Relaxed crystal structures

TmRh6As4 (P-6m2), relaxed in r2SCAN:
{"group": "P-6m2", "cell": {"a": 7.203, "c": 3.778}, "sites": [["Tm", "1a", 0, 0, 0], ["Rh", "3j", 0.5333, 0.4667, 0], ["Rh", "3k", 0.1959, 0.8041, 0.5], ["As", "1c", "1/3", "2/3", 0], ["As", "3k", 0.8113, 0.1887, 0.5]]}

NaRh6GeAs3 (P-6m2), relaxed in r2SCAN:
{"group": "P-6m2", "cell": {"a": 7.235, "c": 3.696}, "sites": [["Na", "1a", 0, 0, 0], ["Rh", "3j", 0.5363, 0.4637, 0], ["Rh", "3k", 0.1987, 0.8013, 0.5], ["Ge", "1c", "1/3", "2/3", 0], ["As", "3k", 0.813, 0.187, 0.5]]}

PaRh6As4 (P-6m2), relaxed in r2SCAN:
{"group": "P-6m2", "cell": {"a": 7.246, "c": 3.802}, "sites": [["Pa", "1a", 0, 0, 0], ["Rh", "3j", 0.5316, 0.4684, 0], ["Rh", "3k", 0.1877, 0.8123, 0.5], ["As", "1c", "1/3", "2/3", 0], ["As", "3k", 0.807, 0.193, 0.5]]}

PaRh6GeAs3 (P-6m2), relaxed in r2SCAN:
{"group": "P-6m2", "cell": {"a": 7.205, "c": 3.814}, "sites": [["Pa", "1a", 0, 0, 0], ["Rh", "3j", 0.533, 0.467, 0], ["Rh", "3k", 0.1917, 0.8083, 0.5], ["Ge", "1c", "1/3", "2/3", 0], ["As", "3k", 0.8068, 0.1932, 0.5]]}

ThRh6As4 (P-6m2), relaxed in PBEsol:
{"group": "P-6m2", "cell": {"a": 7.146, "c": 3.874}, "sites": [["Th", "1a", 0, 0, 0], ["Rh", "3j", 0.5324, 0.4676, 0], ["Rh", "3k", 0.1969, 0.8031, 0.5], ["As", "1c", "1/3", "2/3", 0], ["As", "3k", 0.8065, 0.1935, 0.5]]}

PaRh6SbAs3 (P-6m2), relaxed in r2SCAN:
{"group": "P-6m2", "cell": {"a": 7.502, "c": 3.713}, "sites": [["Pa", "1a", 0, 0, 0], ["Rh", "3j", 0.5367, 0.4633, 0], ["Rh", "3k", 0.1754, 0.8246, 0.5], ["Sb", "1c", "1/3", "2/3", 0], ["As", "3k", 0.8059, 0.1941, 0.5]]}

LuRh6SbAs3 (P-6m2), relaxed in PBEsol:
{"group": "P-6m2", "cell": {"a": 7.341, "c": 3.727}, "sites": [["Lu", "1a", 0, 0, 0], ["Rh", "3j", 0.5383, 0.4617, 0], ["Rh", "3k", 0.1878, 0.8122, 0.5], ["Sb", "1c", "1/3", "2/3", 0], ["As", "3k", 0.8099, 0.1901, 0.5]]}

ThRh6SnAs3 (P-6m2), relaxed in r2SCAN:
{"group": "P-6m2", "cell": {"a": 7.395, "c": 3.844}, "sites": [["Th", "1a", 0, 0, 0], ["Rh", "3j", 0.5394, 0.4606, 0], ["Rh", "3k", 0.1869, 0.8131, 0.5], ["Sn", "1c", "1/3", "2/3", 0], ["As", "3k", 0.8055, 0.1945, 0.5]]}

ThRh6SbAs3 (P-6m2), relaxed in r2SCAN:
{"group": "P-6m2", "cell": {"a": 7.364, "c": 3.887}, "sites": [["Th", "1a", 0, 0, 0], ["Rh", "3j", 0.5377, 0.4623, 0], ["Rh", "3k", 0.1886, 0.8114, 0.5], ["Sb", "1c", "1/3", "2/3", 0], ["As", "3k", 0.8067, 0.1933, 0.5]]}

CaRh6SbAs3 (P-6m2), relaxed in PBEsol:
{"group": "P-6m2", "cell": {"a": 7.313, "c": 3.787}, "sites": [["Ca", "1a", 0, 0, 0], ["Rh", "3j", 0.5397, 0.4603, 0], ["Rh", "3k", 0.1933, 0.8067, 0.5], ["Sb", "1c", "1/3", "2/3", 0], ["As", "3k", 0.8104, 0.1896, 0.5]]}

CaRh6As3Te (P-6m2), relaxed in PBEsol:
{"group": "P-6m2", "cell": {"a": 7.31, "c": 3.803}, "sites": [["Ca", "1a", 0, 0, 0], ["Rh", "3j", 0.5382, 0.4618, 0], ["Rh", "3k", 0.1938, 0.8062, 0.5], ["Te", "1c", "1/3", "2/3", 0], ["As", "3k", 0.8109, 0.1891, 0.5]]}

LuRh6SbAs3 (P-6m2), relaxed in r2SCAN:
{"group": "P-6m2", "cell": {"a": 7.398, "c": 3.739}, "sites": [["Lu", "1a", 0, 0, 0], ["Rh", "3j", 0.5383, 0.4617, 0], ["Rh", "3k", 0.1865, 0.8135, 0.5], ["Sb", "1c", "1/3", "2/3", 0], ["As", "3k", 0.8106, 0.1894, 0.5]]}

PaRh6GaAs3 (P-6m2), relaxed in r2SCAN:
{"group": "P-6m2", "cell": {"a": 7.246, "c": 3.762}, "sites": [["Pa", "1a", 0, 0, 0], ["Rh", "3j", 0.535, 0.465, 0], ["Rh", "3k", 0.1897, 0.8103, 0.5], ["Ga", "1c", "1/3", "2/3", 0], ["As", "3k", 0.8056, 0.1944, 0.5]]}
